Relaxed structures from a DFT study of the reaction Si-C + H2 → Si-H + H-C of one molecule with one Si-C bond in hydrogenated amorphous silicon carbonitride (SiCN:H) with 39% H (modelled as Si36N22C28H54)

They can include metastable forms, forms that only their symmetry keeps from distorting, and reference structures, such as a clean host or a free molecule. Many lattices were held, and may come from another functional. Learned potentials proposed many of the starting structures, and made any amorphous part.

A cell of the film with the gas or its products, at a minimum along the reaction's path (28 C, 56 H, 22 N and 36 Si atoms), relaxed in r2SCAN+rVV10:
142
Lattice="11.5693 0.2679 -0.4327 0.2692 11.4984 0.0281 -0.4302 0.0328 11.6362" pbc="T T T"
C 7.851 11.121 0.074
H 8.244 3.453 0.234
Si 8.792 1.04 0.271
C 5.348 6.946 0.29
N 4.936 3.045 0.353
H 0.372 3.516 0.524
H 0.453 5.419 0.544
C 0.16 2.471 0.737
H 11.395 8.512 0.678
H 3.541 9.796 0.664
C 7.989 2.651 0.945
Si 3.388 3.732 0.907
Si 3.649 6.842 1.04
H 4.761 10.877 1.035
Si 1.741 1.563 1.149
H 10.995 2.762 1.107
H 6.116 6.861 1.065
C 0.708 8.895 1.085
C 5.029 0.312 1.198
Si 0.326 10.725 1.154
C 10.144 0.347 1.512
Si 6.251 3.136 1.517
H 8.737 7.295 1.477
H 8.84 8.031 1.533
H 10.686 1.242 1.849
Si 6.955 11.078 1.776
N 1.761 11.473 1.803
H 8.559 2.904 1.858
H 6.409 4.567 1.896
C 3.334 5.249 1.925
C 2.879 2.458 2.232
H 4.037 8.967 2.27
H 11.535 6.914 2.381
H 4.251 5.099 2.523
C 3.441 8.065 2.455
Si 4.287 1.298 2.566
Si 1.628 8.482 2.67
N 6.251 9.829 2.81
N 7.764 0.416 2.925
N 5.694 2.264 2.937
H 6.833 9.03 3.066
Si 9.66 11.31 3.187
C 0.883 6.928 3.341
H 9.607 9.823 3.257
Si 2.088 5.514 3.391
Si 2.091 11.364 3.482
H 5.603 6.785 3.629
N 1.434 9.809 3.781
C 3.625 0.12 3.871
Si 2.06 2.689 3.869
N 1.111 4.139 3.869
Si 6.848 1.476 3.958
Si 4.269 7.351 4.004
N 1.013 1.293 4.1
H 7.288 3.653 4.241
Si 5.316 10.412 4.207
H 0.61 7.058 4.398
N 7.697 2.8 4.622
H 10.731 5.742 4.638
N 3.309 5.945 4.613
H 1.147 9.525 4.705
N 10.516 11.752 4.754
Si 11.35 1.609 4.862
N 10.471 3.109 4.875
H 5.419 4.443 4.943
C 5.885 0.411 5.128
C 4.719 8.831 5.135
Si -0.049 4.24 5.205
H 9.528 8.671 5.206
Si 4.137 1.095 5.43
C 3.2 2.803 5.405
Si 4.034 4.564 5.467
H 8.563 5.621 5.536
H 3.841 9.128 5.727
Si 8.932 3.155 5.756
H 5.484 8.493 5.853
H 8.33 9.768 5.913
H 6.488 0.25 6.029
C 9.329 9.336 6.052
H 1.519 10.167 6.195
Si 10.642 10.654 6.193
H 0.783 8.545 6.283
C 8.65 4.898 6.354
N 0.908 4.234 6.652
C 0.781 9.55 6.728
N 0.712 1.471 6.764
Si 1.879 2.803 6.838
H 1.462 5.083 6.783
N 3.788 0.318 6.92
H 7.713 4.927 6.925
H 9.456 5.232 7.018
H 9.313 8.725 6.961
H 4.485 10.891 6.981
N 8.503 2.115 7.138
N 4.038 4.97 7.146
H 7.539 2.452 7.276
H 4.148 5.944 7.41
H 5.471 2.932 7.934
H 7.162 11.023 7.929
C 10.613 11.525 7.881
Si 0.31 0.866 8.319
H 2.874 8.677 8.278
Si 8.788 0.944 8.384
Si 4.292 3.758 8.352
Si 1.652 9.534 8.378
Si 3.274 0.81 8.47
C 2.789 2.645 8.452
H 11.231 5.035 8.745
H 0.723 6.097 8.681
N 7.734 11.351 8.703
C 2.032 11.294 8.863
H 9.255 8.651 9.136
H 10.845 6.721 9.184
H 5.557 1.144 9.294
Si 10.89 10.38 9.406
N 0.163 2.195 9.495
C 0.085 5.728 9.489
H 4.626 4.427 9.624
N 0.604 8.914 9.645
C 4.65 0.734 9.744
H 6.642 9.296 9.833
C 9.389 9.39 9.941
Si 1.76 2.723 10.022
H 8.489 2.68 10.047
H 5.146 11.173 9.969
C 8.972 1.695 10.141
Si 7.758 10.254 10.086
Si 10.773 1.86 10.408
H 3.558 9.489 10.61
Si 1.888 11.294 10.693
H 9.654 8.815 10.834
N 1.979 4.101 11.085
Si 1.029 5.56 11.072
C 0.025 11.317 11.057
H 6.322 0.199 11.206
C 2.29 1.407 11.226
H 5.069 6.172 11.2
Si 1.35 8.547 11.207
C 2.738 9.756 11.287
Si 4.127 1.428 11.405
N 1.985 6.958 11.412
H 5.066 7.934 11.412

A cell of the film with the gas or its products, at a minimum along the reaction's path (28 C, 56 H, 22 N and 36 Si atoms), relaxed in r2SCAN+rVV10:
142
Lattice="11.5693 0.2679 -0.4327 0.2692 11.4984 0.0281 -0.4302 0.0328 11.6362" pbc="T T T"
Si 4.568 1.354 -0.135
H 5.487 7.903 -0.142
H 8.148 3.264 0.225
Si 8.727 0.863 0.323
C 5.344 6.948 0.374
N 4.924 3.002 0.454
H 0.323 3.455 0.527
C 7.978 10.754 0.497
H 0.432 5.39 0.593
H 8.716 9.955 0.632
H 11.341 8.473 0.684
H 3.498 9.784 0.746
C 0.119 2.418 0.782
C 7.918 2.486 0.971
Si 3.381 3.697 0.987
Si 3.637 6.824 1.108
C 0.663 8.849 1.12
H 4.804 10.822 1.117
Si 1.717 1.531 1.21
H 10.972 2.735 1.167
H 6.104 6.87 1.159
Si 0.287 10.679 1.206
C 5.053 0.267 1.29
C 10.12 0.311 1.58
Si 6.241 3.063 1.621
H 8.55 2.752 1.839
H 10.648 1.223 1.881
N 1.721 11.439 1.851
H 6.462 4.49 1.973
C 3.336 5.225 1.988
Si 6.935 11.039 2.004
C 2.862 2.418 2.297
H 3.997 8.95 2.345
H 11.506 6.869 2.44
C 3.403 8.045 2.523
H 4.251 5.084 2.591
Si 4.267 1.252 2.654
Si 1.581 8.451 2.714
N 6.198 9.793 2.99
N 7.763 0.395 3.109
N 5.673 2.222 3.06
H 6.78 8.996 3.249
H 9.6 9.803 3.317
Si 9.661 11.289 3.276
Si 2.077 5.491 3.437
C 0.857 6.893 3.388
Si 2.039 11.339 3.536
H 5.566 6.8 3.726
N 1.364 9.785 3.817
Si 2.043 2.662 3.929
N 1.108 4.117 3.901
C 3.832 11.587 3.98
Si 6.814 1.428 4.108
Si 4.219 7.342 4.088
N 0.984 1.278 4.151
Si 5.232 10.378 4.342
H 0.596 7.022 4.448
H 10.743 5.75 4.655
N 3.273 5.923 4.677
N 10.446 3.122 4.85
H 1.135 9.491 4.754
N 10.53 11.737 4.818
Si 11.324 1.62 4.915
N 7.632 2.709 4.881
H 6.931 3.456 4.924
H 5.386 4.45 5.032
H 10.036 8.564 5.088
C 5.81 0.358 5.219
Si -0.061 4.236 5.216
H 8.488 5.648 5.338
C 4.616 8.804 5.253
Si 4.09 1.073 5.512
C 3.173 2.79 5.475
Si 3.991 4.554 5.543
H 8.609 9.377 5.747
Si 8.961 3.236 5.82
H 3.723 9.08 5.831
C 9.655 9.129 5.947
H 5.37 8.463 5.981
H 6.695 11.655 6.126
C 8.617 5.025 6.228
Si 10.76 10.605 6.201
H 0.96 8.566 6.309
H 1.691 10.194 6.269
N 0.871 4.224 6.687
N 0.687 1.48 6.819
H 1.403 5.083 6.837
H 7.684 5.058 6.805
H 9.404 5.479 6.843
H 9.696 8.46 6.814
C 0.932 9.568 6.762
Si 1.852 2.803 6.903
N 3.767 0.311 7.015
H 4.464 10.883 7.068
N 3.98 4.973 7.218
N 8.977 2.462 7.394
H 4.066 5.952 7.474
H 7.443 8.863 7.559
C 10.656 11.468 7.886
H 6.605 0.434 7.99
H 5.439 2.965 8.003
H 9.49 3.111 8.002
N 7.777 11.462 8.054
Si 8.871 0.986 8.316
Si 0.32 0.839 8.365
Si 4.252 3.769 8.429
H 2.933 8.669 8.414
C 2.759 2.636 8.529
Si 1.704 9.52 8.453
Si 3.285 0.811 8.568
Si 7.699 9.834 8.653
H 11.305 4.988 8.752
H 0.762 6.1 8.753
C 2.046 11.283 8.945
H 10.844 6.643 9.218
H 9.53 8.346 9.23
H 5.546 1.351 9.429
Si 10.865 10.328 9.38
C 0.116 5.686 9.533
H 6.503 9.675 9.524
N 0.132 2.143 9.578
C 9.26 9.351 9.584
H 4.572 4.445 9.703
N 0.608 8.879 9.679
C 4.702 0.776 9.826
H 5.338 11.251 10.006
H 8.371 2.515 10.108
Si 1.736 2.684 10.106
C 8.902 1.551 10.169
Si 10.718 1.779 10.473
H 9.004 9.226 10.639
H 3.55 9.476 10.7
Si 1.86 11.26 10.765
Si 1.026 5.524 11.139
C -0.028 11.241 11.096
N 1.964 4.06 11.169
C 2.284 1.364 11.301
H 5.083 6.173 11.288
Si 1.332 8.514 11.257
H 6.897 10.528 11.297
C 2.715 9.728 11.363
N 1.977 6.927 11.474

A cell of the film after the reaction (28 C, 56 H, 22 N and 36 Si atoms), relaxed in r2SCAN+rVV10:
142
Lattice="11.5693 0.2679 -0.4327 0.2692 11.4984 0.0281 -0.4302 0.0328 11.6362" pbc="T T T"
Si 4.569 1.354 -0.136
H 5.502 7.925 -0.104
H 8.151 3.267 0.226
Si 8.728 0.865 0.321
C 5.344 6.95 0.371
N 4.926 3.002 0.452
H 0.324 3.455 0.527
C 7.98 10.756 0.493
H 0.447 5.385 0.621
H 8.72 9.956 0.623
H 11.341 8.473 0.685
H 3.5 9.781 0.742
C 0.12 2.417 0.78
C 7.921 2.488 0.971
Si 3.383 3.697 0.986
Si 3.637 6.825 1.106
C 0.663 8.849 1.119
H 4.804 10.823 1.116
Si 1.719 1.531 1.209
H 10.973 2.734 1.165
H 6.104 6.828 1.151
Si 0.288 10.679 1.204
C 5.055 0.267 1.289
C 10.122 0.311 1.578
Si 6.242 3.063 1.619
H 8.551 2.754 1.839
N 1.723 11.438 1.849
H 10.651 1.223 1.879
H 6.462 4.491 1.972
C 3.337 5.225 1.986
Si 6.938 11.038 2.002
C 2.863 2.418 2.296
H 3.998 8.95 2.344
H 11.507 6.868 2.443
C 3.404 8.045 2.522
H 4.253 5.086 2.589
Si 4.269 1.252 2.653
Si 1.582 8.451 2.713
N 6.2 9.792 2.987
N 7.764 0.395 3.105
N 5.675 2.222 3.058
H 6.78 8.993 3.244
H 9.603 9.803 3.316
Si 9.663 11.289 3.274
Si 2.079 5.491 3.436
C 0.859 6.894 3.389
Si 2.041 11.339 3.534
H 5.568 6.8 3.722
N 1.365 9.785 3.815
Si 2.046 2.662 3.928
N 1.111 4.117 3.902
C 3.834 11.587 3.98
Si 6.817 1.429 4.105
Si 4.222 7.342 4.086
N 0.986 1.279 4.15
Si 5.235 10.377 4.34
H 0.6 7.023 4.449
H 10.747 5.751 4.658
N 3.276 5.923 4.676
H 1.137 9.492 4.753
N 10.531 11.739 4.816
Si 11.327 1.621 4.914
N 7.638 2.711 4.872
N 10.45 3.123 4.854
H 6.938 3.46 4.91
H 5.389 4.449 5.027
H 10.032 8.565 5.091
C 5.814 0.358 5.216
Si -0.057 4.237 5.219
H 8.493 5.649 5.338
C 4.62 8.803 5.251
Si 4.093 1.073 5.511
C 3.176 2.789 5.474
Si 3.995 4.553 5.542
H 8.607 9.387 5.743
Si 8.963 3.236 5.819
H 3.727 9.08 5.829
C 9.651 9.133 5.947
H 5.374 8.462 5.978
H 6.701 11.654 6.122
C 8.622 5.025 6.229
Si 10.76 10.607 6.2
H 0.957 8.566 6.309
H 1.69 10.193 6.267
N 0.877 4.227 6.689
N 0.691 1.481 6.818
H 1.414 5.084 6.832
H 7.691 5.062 6.808
H 9.411 5.478 6.841
H 9.685 8.467 6.816
C 0.931 9.568 6.761
Si 1.856 2.803 6.903
N 3.774 0.312 7.015
H 4.471 10.884 7.068
N 3.986 4.971 7.216
N 8.966 2.465 7.395
H 4.076 5.95 7.471
H 7.434 8.866 7.558
C 10.657 11.472 7.884
H 6.607 0.435 7.981
H 5.445 2.965 8.016
H 9.428 3.135 8.018
N 7.778 11.461 8.051
Si 8.871 0.988 8.314
Si 0.321 0.84 8.364
Si 4.255 3.77 8.431
H 2.933 8.67 8.411
C 2.763 2.636 8.529
Si 1.704 9.52 8.451
Si 3.287 0.811 8.567
Si 7.696 9.835 8.654
H 11.257 4.979 8.801
H 0.708 6.081 8.762
C 2.047 11.283 8.942
H 9.534 8.351 9.209
H 10.815 6.641 9.264
H 5.555 1.33 9.432
Si 10.865 10.329 9.377
H 6.504 9.676 9.532
N 0.135 2.143 9.577
C 0.081 5.679 9.563
C 9.261 9.35 9.577
H 4.567 4.451 9.704
N 0.607 8.879 9.677
C 4.701 0.768 9.827
H 5.321 11.239 10.014
H 8.375 2.518 10.108
Si 1.737 2.684 10.105
C 8.904 1.553 10.168
Si 10.72 1.78 10.471
H 9.008 9.208 10.632
H 3.548 9.472 10.695
Si 1.861 11.259 10.763
C -0.027 11.241 11.094
N 1.965 4.059 11.169
Si 1.023 5.522 11.151
C 2.286 1.363 11.3
H 5.068 6.204 11.252
Si 1.33 8.514 11.254
H 6.9 10.533 11.292
C 2.715 9.726 11.36
N 1.975 6.926 11.472

A cell of the film after the gas was taken out (28 C, 54 H, 22 N and 36 Si atoms), relaxed in r2SCAN+rVV10:
140
Lattice="11.5693 0.2679 -0.4327 0.2692 11.4984 0.0281 -0.4302 0.0328 11.6362" pbc="T T T"
C 7.851 11.121 0.074
H 8.244 3.453 0.234
Si 8.792 1.04 0.271
C 5.348 6.946 0.29
N 4.936 3.045 0.353
H 0.372 3.516 0.524
H 0.453 5.419 0.544
C 0.16 2.471 0.737
H 11.395 8.512 0.678
H 3.541 9.796 0.664
C 7.989 2.651 0.945
Si 3.388 3.732 0.907
Si 3.649 6.842 1.04
H 4.761 10.877 1.035
Si 1.741 1.563 1.149
H 10.995 2.762 1.107
H 6.116 6.861 1.065
C 0.708 8.895 1.085
C 5.029 0.312 1.198
Si 0.326 10.725 1.154
C 10.144 0.347 1.512
Si 6.251 3.136 1.517
H 10.686 1.242 1.849
Si 6.955 11.078 1.776
N 1.761 11.473 1.803
H 8.559 2.904 1.858
H 6.409 4.567 1.896
C 3.334 5.249 1.925
C 2.879 2.458 2.232
H 4.037 8.967 2.27
H 11.535 6.914 2.381
H 4.251 5.099 2.523
C 3.441 8.065 2.455
Si 4.287 1.298 2.566
Si 1.628 8.482 2.67
N 6.251 9.829 2.81
N 7.764 0.416 2.925
N 5.694 2.264 2.937
H 6.833 9.03 3.066
Si 9.66 11.31 3.187
C 0.883 6.928 3.341
H 9.607 9.823 3.257
Si 2.088 5.514 3.391
Si 2.091 11.364 3.482
H 5.603 6.785 3.629
N 1.434 9.809 3.781
C 3.625 0.12 3.871
Si 2.06 2.689 3.869
N 1.111 4.139 3.869
Si 6.848 1.476 3.958
Si 4.269 7.351 4.004
N 1.013 1.293 4.1
H 7.288 3.653 4.241
Si 5.316 10.412 4.207
H 0.61 7.058 4.398
N 7.697 2.8 4.622
H 10.731 5.742 4.638
N 3.309 5.945 4.613
H 1.147 9.525 4.705
N 10.516 11.752 4.754
Si 11.35 1.609 4.862
N 10.471 3.109 4.875
H 5.419 4.443 4.943
C 5.885 0.411 5.128
C 4.719 8.831 5.135
Si -0.049 4.24 5.205
H 9.528 8.671 5.206
Si 4.137 1.095 5.43
C 3.2 2.803 5.405
Si 4.034 4.564 5.467
H 8.563 5.621 5.536
H 3.841 9.128 5.727
Si 8.932 3.155 5.756
H 5.484 8.493 5.853
H 8.33 9.768 5.913
H 6.488 0.25 6.029
C 9.329 9.336 6.052
H 1.519 10.167 6.195
Si 10.642 10.654 6.193
H 0.783 8.545 6.283
C 8.65 4.898 6.354
N 0.908 4.234 6.652
C 0.781 9.55 6.728
N 0.712 1.471 6.764
Si 1.879 2.803 6.838
H 1.462 5.083 6.783
N 3.788 0.318 6.92
H 7.713 4.927 6.925
H 9.456 5.232 7.018
H 9.313 8.725 6.961
H 4.485 10.891 6.981
N 8.503 2.115 7.138
N 4.038 4.97 7.146
H 7.539 2.452 7.276
H 4.148 5.944 7.41
H 5.471 2.932 7.934
H 7.162 11.023 7.929
C 10.613 11.525 7.881
Si 0.31 0.866 8.319
H 2.874 8.677 8.278
Si 8.788 0.944 8.384
Si 4.292 3.758 8.352
Si 1.652 9.534 8.378
Si 3.274 0.81 8.47
C 2.789 2.645 8.452
H 11.231 5.035 8.745
H 0.723 6.097 8.681
N 7.734 11.351 8.703
C 2.032 11.294 8.863
H 9.255 8.651 9.136
H 10.845 6.721 9.184
H 5.557 1.144 9.294
Si 10.89 10.38 9.406
N 0.163 2.195 9.495
C 0.085 5.728 9.489
H 4.626 4.427 9.624
N 0.604 8.914 9.645
C 4.65 0.734 9.744
H 6.642 9.296 9.833
C 9.389 9.39 9.941
Si 1.76 2.723 10.022
H 8.489 2.68 10.047
H 5.146 11.173 9.969
C 8.972 1.695 10.141
Si 7.758 10.254 10.086
Si 10.773 1.86 10.408
H 3.558 9.489 10.61
Si 1.888 11.294 10.693
H 9.654 8.815 10.834
N 1.979 4.101 11.085
Si 1.029 5.56 11.072
C 0.025 11.317 11.057
H 6.322 0.199 11.206
C 2.29 1.407 11.226
H 5.069 6.172 11.2
Si 1.35 8.547 11.207
C 2.738 9.756 11.287
Si 4.127 1.428 11.405
N 1.985 6.958 11.412
H 5.066 7.934 11.412

A cell of the film with the gas or its products, at a minimum along the reaction's path (28 C, 56 H, 22 N and 36 Si atoms), relaxed in r2SCAN+rVV10:
142
Lattice="11.2074 -0.1609 0 -0.1613 11.5685 -0.4409 -0.002 -0.445 11.0987" pbc="T T T"
C 5.566 8.298 -0.265
C 1.042 7.926 -0.184
Si 3.747 2.092 -0.031
H 0.115 8.455 0.086
N 3.351 3.778 0.214
N 8.145 6.769 0.181
N 6.563 10.908 0.233
C 5.644 2.335 0.335
Si 4.676 6.805 0.396
Si 7.47 5.21 0.537
H 6.291 0.248 0.72
N 5.723 5.407 0.689
H 1.571 7.635 0.717
H 10.092 10.558 0.683
N 9.084 10.508 0.802
Si 2.884 10.977 0.834
H 8.575 7.251 0.967
Si 5.823 9.596 0.997
Si 4.89 3.94 1.063
H 5.915 1.76 1.23
N 3.217 1.142 1.316
H 0.663 11.203 1.409
N 4.317 10.182 1.656
H 3.065 8.039 1.764
H 0.386 2.13 1.889
C 3.716 7.182 1.927
N 7.086 9.05 2.031
C 1.448 10.681 1.964
H 1.159 9.626 2.055
C 8.109 4.604 2.186
H 9.204 4.557 2.225
H 3.097 6.309 2.161
H 7.732 3.591 2.387
Si 8.588 9.829 2.353
H 0.578 4.671 2.512
H 6.925 8.202 2.569
H 10.476 10.953 2.597
H 9.546 8.731 2.673
C 4.291 3.571 2.765
H 4.336 7.414 2.79
Si 3.513 1.873 2.925
H 3.565 4.354 3.016
H 7.76 5.248 3.003
H 5.783 1.194 3.31
Si 0.496 2.467 3.335
Si 4.502 10.675 3.327
N 0.542 4.187 3.404
H 5.072 3.603 3.526
H 1.343 7.162 3.724
Si 1.631 11.343 3.716
C 4.831 0.914 3.78
H 5.833 7.399 3.851
N 8.515 10.804 3.901
H 9.452 2.104 3.993
C 2.03 1.691 4.087
H 3.926 6.057 4.143
N 10.337 1.654 4.229
N 3.015 10.468 4.243
Si 10.261 -0.08 4.342
N 5.855 10.036 4.287
H 7.214 1.866 4.67
H 9.466 5.651 4.845
C 1.393 6.773 4.752
N 0.268 11.091 4.824
H 5.199 4.646 4.916
Si 0.603 5.068 4.888
Si 5.784 8.414 4.941
Si 7.161 11.036 5.006
Si 3.207 6.741 5.215
H 8.237 8.162 5.296
H 0.824 7.478 5.373
Si 5.045 1.233 5.597
C 6.903 1.319 5.57
C 10.088 5.107 5.566
H 9.632 4.124 5.732
Si 2.264 2.491 5.835
C 4.083 8.332 5.766
N 1.594 4.108 5.942
C 7.371 7.91 5.926
Si 3.449 10.126 5.875
H 7.356 4.518 6.023
H 7.318 6.817 6.017
Si 4.931 4.335 6.337
C 4.076 2.604 6.425
H 9.57 1.865 6.549
H 10.058 5.657 6.512
N 4.726 -0.134 6.704
C 3.727 5.76 6.829
H 0.226 2.119 6.873
C 6.762 4.112 6.853
C 7.339 10.613 6.9
Si 0.787 -0.172 6.975
C 1.18 1.631 7.119
Si 7.278 2.305 7.105
C 2.108 10.377 7.145
H 1.664 9.389 7.301
Si 2.111 4.972 7.363
Si 4.239 7.459 7.391
H 10.187 9.676 7.422
C 9.029 1.831 7.501
H 1.144 6.082 7.608
Si 7.236 8.821 7.552
C 10.38 10.74 7.631
H 7.028 4.706 7.734
Si 5.9 -0.211 7.998
N 5.719 8.086 8.024
Si 8.883 0.082 8.209
H 9.568 2.442 8.236
Si 4.496 2.236 8.256
C 6.196 1.557 8.443
H 10.822 10.744 8.643
H 0.744 8.727 8.722
Si 1.627 2.221 8.811
N 2.078 3.921 8.759
H 10.292 5.48 8.755
N 3.312 8.077 8.771
Si 3.002 10.983 8.754
N 4.695 3.817 8.932
C 4.816 10.549 8.967
H 6.991 6.193 9.146
H 9.17 8.54 9.219
C 3.18 1.279 9.331
H 7.988 4.02 9.348
H 5.614 4.056 9.291
H 9.823 5.666 9.306
C 8.095 8.771 9.314
Si 4.85 8.739 9.359
H 3.328 6.574 9.642
Si 1.878 8.569 9.661
H 0.508 2.023 9.779
Si 3.341 4.282 9.89
C 8.415 0.407 10.046
Si 7.025 1.821 10.116
Si 7.252 7.277 10.13
H 5.197 -0.399 10.278
C 7.943 3.493 10.309
N 2.417 10.131 10.267
N 3.484 5.87 10.367
H 0.742 6.563 10.394
H 9.322 0.875 10.47
H 9.002 3.268 10.524
Si 8.05 10.338 10.512

A cell of the film with the gas or its products, at a minimum along the reaction's path (28 C, 56 H, 22 N and 36 Si atoms), relaxed in r2SCAN+rVV10:
142
Lattice="11.2074 -0.1609 0 -0.1613 11.5685 -0.4409 -0.002 -0.445 11.0987" pbc="T T T"
C 5.564 8.376 -0.264
C 1.02 7.971 -0.156
Si 3.847 2.162 0.01
H 1.205 3.123 -0.045
N 8.189 6.861 0.129
H 0.091 8.482 0.135
N 3.498 3.869 0.23
N 6.526 10.979 0.213
C 5.732 2.408 0.371
Si 4.725 6.879 0.434
Si 7.54 5.297 0.495
H 6.28 0.329 0.73
N 5.802 5.496 0.713
H 1.569 7.676 0.734
H 10.048 10.607 0.669
N 9.04 10.543 0.786
Si 2.864 11.056 0.833
H 8.639 7.343 0.905
Si 5.794 9.672 0.994
Si 5 4.018 1.098
N 3.262 1.212 1.318
H 6.037 1.835 1.256
H 0.641 11.347 1.403
N 4.279 10.236 1.654
H 0.455 2.285 1.804
H 3.079 8.064 1.79
C 1.413 10.789 1.944
C 3.74 7.215 1.961
N 7.034 9.119 2.039
H 1.101 9.738 2.006
H 9.321 4.605 2.117
C 8.228 4.682 2.12
H 3.125 6.329 2.156
H 7.833 3.681 2.346
Si 8.558 9.855 2.347
H 0.495 4.765 2.583
H 6.863 8.273 2.577
H 10.387 10.746 2.582
H 9.454 8.702 2.656
C 4.379 3.619 2.791
H 4.325 7.436 2.849
Si 3.542 1.936 2.921
H 7.932 5.342 2.945
H 3.678 4.42 3.058
H 5.778 1.21 3.335
Si 0.507 2.522 3.268
Si 4.466 10.713 3.334
N 0.497 4.239 3.452
H 5.154 3.61 3.56
H 9.438 1.994 3.728
C 4.815 0.946 3.791
H 1.2 7.243 3.825
H 5.779 7.428 3.88
N 8.466 10.824 3.906
N 10.326 1.586 4.025
C 2.035 1.764 4.032
Si 1.779 -0.163 4.137
H 3.76 6.086 4.188
N 2.979 10.514 4.244
Si 10.233 -0.131 4.277
N 5.801 10.067 4.307
H 7.167 1.916 4.684
C 1.267 6.83 4.842
N 0.242 11.063 4.754
H 5.073 4.746 4.967
Si 0.528 5.099 4.955
H 9.388 5.691 4.987
Si 5.717 8.446 4.964
Si 7.113 11.076 5.01
Si 3.088 6.786 5.28
H 8.167 8.196 5.298
H 0.691 7.506 5.488
Si 4.998 1.278 5.607
C 6.854 1.361 5.578
C 10.008 5.063 5.639
H 9.552 4.068 5.68
Si 2.24 2.559 5.771
C 4.011 8.371 5.789
C 7.309 7.952 5.942
Si 3.393 10.176 5.887
N 1.555 4.161 5.992
H 7.267 4.54 5.97
H 7.255 6.86 6.05
H 0.134 1.921 6.116
C 4.014 2.649 6.429
Si 4.848 4.398 6.387
H 9.484 1.904 6.511
H 9.974 5.493 6.647
N 4.666 -0.08 6.718
C 0.985 1.642 6.756
C 6.701 4.162 6.832
Si 0.721 -0.16 6.912
C 3.624 5.814 6.901
C 7.275 10.669 6.902
Si 7.213 2.357 7.107
C 2.05 10.451 7.157
H 1.609 9.466 7.341
H 10.09 9.704 7.311
Si 4.173 7.515 7.424
C 8.97 1.875 7.478
Si 2.02 4.984 7.459
H 0.788 2.241 7.629
Si 7.178 8.883 7.552
C 10.312 10.753 7.564
H 7.008 4.778 7.686
H 1.016 6.064 7.688
Si 5.841 -0.15 8.009
N 5.66 8.157 8.034
Si 8.838 0.126 8.182
H 9.543 2.482 8.187
Si 4.392 2.29 8.264
C 6.122 1.622 8.458
H 10.759 10.701 8.571
N 3.262 8.147 8.806
H 0.691 8.787 8.755
Si 2.925 11.072 8.783
N 4.66 3.904 8.867
N 2.018 3.991 8.922
C 4.747 10.626 8.98
H 6.957 6.267 9.14
H 0.249 1.838 9.205
H 5.599 4.1 9.202
H 9.135 8.625 9.182
H 8 4.098 9.29
C 8.059 8.846 9.29
C 3.1 1.368 9.425
Si 4.806 8.813 9.374
Si 1.523 2.452 9.631
H 3.343 6.678 9.699
Si 1.83 8.635 9.69
Si 3.396 4.389 9.922
C 8.404 0.464 10.024
Si 7.039 1.892 10.095
Si 7.243 7.354 10.114
H 5.155 -0.332 10.291
C 7.968 3.571 10.252
N 2.355 10.206 10.283
H 9.321 0.924 10.436
H 9.028 3.334 10.448
N 3.533 5.962 10.405
H 0.725 6.609 10.416
Si 8.015 10.399 10.497
